Relaxed structures: Fm-3m Co2MnSi(110) on P42/mnm SnO2(100)

2 cells of Co2MnSi(110) on 3 of SnO2(100), with [001] along [01-1]; the film is strained by +4.4% and −0.4% in the plane and −2.2% along its normal. The learned potential PET-MAD placed the film on the substrate, for up to three pairs of terminations. DFT then relaxed up to 6 Å on each side of the interface, with the rest of the substrate held and the rest of the film rigid, and the same atoms of each slab alone.

The interface (24 Co, 12 Mn, 48 O, 12 Si and 24 Sn atoms), relaxed in r2SCAN+rVV10:
120
Lattice="3.2048 4.7519 0 -6.4097 4.7519 0 0 0 43.2" pbc="T T F"
O -0.001 1.725 6.746
O -3.206 6.477 6.746
O -0.001 6.477 6.746
Sn -1.603 2.321 7.78
Sn -4.808 7.073 7.78
Sn -1.603 7.073 7.78
O -3.205 3.425 8.639
O 0 3.425 8.639
O -3.205 8.177 8.639
O -4.809 5.725 9.297
O -1.604 5.725 9.297
O 1.601 5.725 9.297
Sn -0.001 0.005 10.182
Sn -3.206 4.757 10.182
Sn -0.001 4.757 10.182
O -4.809 3.822 11.09
O -1.604 3.822 11.09
O 1.601 3.822 11.09
O 0 1.451 11.641
O -3.205 6.203 11.641
O 0 6.203 11.641
Sn -1.602 2.376 12.554
Sn 1.602 2.376 12.554
Sn -1.602 7.128 12.554
O -3.205 3.299 13.477
O 0 3.3 13.477
O -3.205 8.052 13.477
O -4.807 5.676 14.006
O -1.602 5.676 14.006
O 1.602 5.676 14.006
Sn 0 0 14.93
Sn -3.205 4.752 14.93
Sn 0 4.752 14.93
O -4.807 3.828 15.853
O -1.602 3.828 15.853
O 1.602 3.828 15.853
O 0 1.452 16.382
O -3.205 6.204 16.382
O 0 6.204 16.382
Sn -1.602 2.376 17.306
Sn 1.602 2.376 17.306
Sn -1.602 7.128 17.306
O -3.205 3.299 18.229
O 0 3.3 18.229
O -3.205 8.052 18.229
O -4.807 5.676 18.758
O -1.602 5.676 18.758
O 1.602 5.676 18.758
Sn 0 0 19.682
Sn -3.205 4.752 19.682
Sn 0 4.752 19.682
O -1.601 3.846 20.632
O -4.805 3.852 20.641
O 1.6 3.851 20.634
O 0.004 1.477 21.105
O -3.19 6.229 21.117
O -0.022 6.226 21.11
Sn -1.618 2.359 22.026
Sn -4.792 7.122 22.038
Sn -1.605 7.127 22.079
O -3.199 3.222 23.066
O -0.009 3.157 23.064
O -3.205 8.002 23.062
O 1.564 5.546 23.352
O -4.775 5.585 23.402
O -1.597 5.562 23.471
Sn -0.016 0.131 24.389
Sn 0.021 4.689 24.427
Sn -3.211 4.765 24.467
O -1.702 2.5 25.822
O -4.427 7.24 25.845
O -1.476 7.24 26.036
Mn 0.073 6.233 26.807
Mn -3.024 8.323 26.811
Co -0.652 1.204 26.941
Co 0.842 3.801 26.903
Co -3.825 4.033 26.89
Si -1.479 3.613 27.123
Co -2.315 5.866 27.051
Si -4.742 6.129 27.104
Co -2.329 2.489 28.93
Mn 0.121 2.496 28.881
Co -5.514 4.826 28.906
Co -0.656 4.905 28.907
Si 1.719 4.858 28.88
Co -3.846 7.24 28.928
Mn -3.092 4.856 28.991
Si -1.488 7.241 29.003
Co -0.68 1.287 30.857
Co -3.882 3.653 30.905
Si -1.472 3.676 30.876
Co 0.919 3.688 30.86
Mn 0.121 6.041 30.887
Si -4.699 6.052 30.876
Co -2.292 6.067 30.902
Mn -3.089 8.436 30.886
Co -2.285 2.485 32.826
Mn 0.119 2.485 32.826
Co -5.489 4.861 32.826
Mn -3.086 4.861 32.826
Co -0.682 4.861 32.826
Si 1.721 4.861 32.826
Co -3.887 7.237 32.826
Si -1.483 7.237 32.826
Co -0.682 1.297 34.752
Co -3.887 3.673 34.752
Si -1.483 3.673 34.752
Co 0.92 3.673 34.752
Si -4.688 6.049 34.752
Co -2.285 6.049 34.752
Mn 0.119 6.049 34.752
Mn -3.086 8.425 34.752
Co -2.285 2.485 36.679
Mn 0.119 2.485 36.679
Co -5.489 4.861 36.679
Mn -3.086 4.861 36.679
Co -0.682 4.861 36.679
Si 1.721 4.861 36.679
Co -3.887 7.237 36.679
Si -1.483 7.237 36.679

The strained slab of Fm-3m Co2MnSi(110) alone (24 Co, 12 Mn and 12 Si atoms), relaxed in r2SCAN+rVV10:
48
Lattice="3.2048 4.7519 0 -6.4097 4.7519 0 0 0 23.04" pbc="T T F"
Mn -0.075 6.066 6.591
Mn -3.28 8.442 6.591
Co -0.819 1.378 6.669
Co 0.669 3.626 6.669
Si -1.677 3.69 6.745
Co -4.024 3.754 6.669
Co -2.536 6.002 6.669
Si -4.882 6.066 6.745
Si 1.528 4.878 8.543
Si -1.677 7.254 8.543
Co -2.494 2.501 8.611
Mn -0.075 2.502 8.618
Co -5.699 4.877 8.611
Mn -3.28 4.878 8.618
Co -0.861 4.879 8.612
Co -4.066 7.255 8.612
Co -0.875 1.291 10.54
Co -4.08 3.667 10.54
Si -1.677 3.69 10.538
Co 0.725 3.713 10.54
Si -4.882 6.066 10.538
Co -2.48 6.089 10.54
Mn -0.075 6.066 10.547
Mn -3.28 8.442 10.547
Co -2.478 2.502 12.483
Mn -0.075 2.502 12.483
Co -5.683 4.878 12.483
Mn -3.28 4.878 12.483
Co -0.876 4.878 12.483
Si 1.527 4.878 12.483
Co -4.081 7.254 12.483
Si -1.677 7.254 12.483
Co -0.876 1.314 14.41
Co -4.081 3.69 14.41
Si -1.677 3.69 14.41
Co 0.726 3.69 14.41
Si -4.882 6.066 14.41
Co -2.478 6.066 14.41
Mn -0.075 6.066 14.41
Mn -3.28 8.442 14.41
Co -2.478 2.502 16.337
Mn -0.075 2.502 16.337
Co -5.683 4.878 16.337
Mn -3.28 4.878 16.337
Co -0.876 4.878 16.337
Si 1.527 4.878 16.337
Co -4.081 7.254 16.337
Si -1.677 7.254 16.337
